Relaxed structures: Pm-3m PdCu3(111) on P63mc BeO(10-10)

1 cell of PdCu3(111) on 2 of BeO(10-10), with [10-1] along [1-21-3]; the film is strained by +3.7% and −2.7% in the plane and −0.1% along its normal. The learned potential PET-MAD placed the film on the substrate, for up to three pairs of terminations. DFT then relaxed up to 6 Å on each side of the interface, with the rest of the substrate held and the rest of the film rigid, and the same atoms of each slab alone.

The interface (28 Be, 18 Cu, 28 O and 6 Pd atoms), relaxed in r2SCAN+rVV10:
80
Lattice="2.6887 4.3662 0 -2.6887 4.3662 0 0 0 40.32" pbc="T T F"
O -0.001 2.743 6.578
O -0.001 7.109 6.578
Be -0.002 4.226 6.8
Be -0.002 8.592 6.8
Be -1.345 2.197 7.212
Be 1.344 2.197 7.212
O -1.346 4.905 7.278
O 1.342 4.905 7.278
O -1.345 2.722 8.87
O 1.343 2.722 8.87
Be -1.344 4.351 8.901
Be 1.344 4.351 8.901
O 0 0.537 9.629
Be -0.001 2.193 9.622
O 0 4.903 9.629
Be 0 6.559 9.622
Be 0 0 11.183
O 0 2.716 11.183
Be 0 4.366 11.183
O 0 7.082 11.183
Be -1.344 2.183 11.959
Be 1.344 2.183 11.959
O -1.344 4.899 11.959
O 1.344 4.899 11.959
O -1.344 2.716 13.511
O 1.344 2.716 13.511
Be -1.344 4.366 13.511
Be 1.344 4.366 13.511
O 0 0.533 14.288
Be 0 2.183 14.288
O 0 4.899 14.288
Be 0 6.549 14.288
Be 0 0 15.84
O 0 2.716 15.84
Be 0 4.366 15.84
O 0 7.082 15.84
Be -1.344 2.183 16.616
Be 1.344 2.183 16.616
O -1.344 4.899 16.616
O 1.344 4.899 16.616
O -1.345 2.715 18.173
O 1.345 2.715 18.173
Be -1.344 4.369 18.172
Be 1.344 4.369 18.172
O 0 0.532 18.93
Be 0 2.171 18.928
O 0 4.901 18.931
Be 0 6.539 18.935
Be 0 0.007 20.527
O 0 2.73 20.505
Be 0 4.377 20.525
O 0 7.092 20.526
O -1.346 4.931 21.197
O 1.346 4.931 21.197
Be -1.352 6.494 21.193
Be 1.352 6.494 21.193
Cu -1.351 4.881 23.274
Cu 1.351 4.881 23.274
Pd 0 2.712 23.364
Cu 0 7.109 23.439
Cu 0 1.129 25.388
Cu -1.345 3.335 25.441
Cu 1.346 3.335 25.441
Pd 0 5.498 25.395
Cu 0 3.992 27.512
Cu -1.346 6.167 27.493
Cu 1.347 6.167 27.493
Pd 0 8.35 27.513
Pd 0.001 2.452 29.602
Cu -1.344 4.634 29.591
Cu 1.343 4.635 29.589
Cu 0.001 6.815 29.591
Cu 0 0.903 31.678
Cu -1.358 3.101 31.681
Cu 1.356 3.099 31.681
Pd 0 5.278 31.681
Cu -0.001 3.724 33.729
Cu -1.39 5.94 33.735
Cu 1.386 5.939 33.737
Pd -0.001 8.098 33.791

The strained slab of Pm-3m PdCu3(111) alone (18 Cu and 6 Pd atoms), relaxed in r2SCAN+rVV10:
24
Lattice="2.6887 4.3662 0 -2.6887 4.3662 0 0 0 24" pbc="T T F"
Pd 0.001 2.67 6.761
Cu -1.389 4.828 6.817
Cu 1.39 4.828 6.816
Cu 0.001 7.042 6.824
Cu 0.002 1.133 8.874
Cu -1.33 3.301 8.871
Cu 1.333 3.3 8.871
Pd 0.003 5.488 8.872
Pd 0.003 8.316 10.947
Cu 0.002 3.952 10.962
Cu -1.344 6.135 10.961
Cu 1.347 6.134 10.962
Cu -1.342 4.601 13.039
Cu 1.346 4.602 13.038
Cu 0.003 6.781 13.039
Pd 0.003 2.419 13.051
Cu 0.003 0.87 15.127
Cu -1.356 3.068 15.129
Cu 1.359 3.066 15.129
Pd 0.003 5.245 15.129
Cu 0.001 3.691 17.177
Cu -1.388 5.907 17.183
Cu 1.388 5.906 17.185
Pd 0.002 8.065 17.239
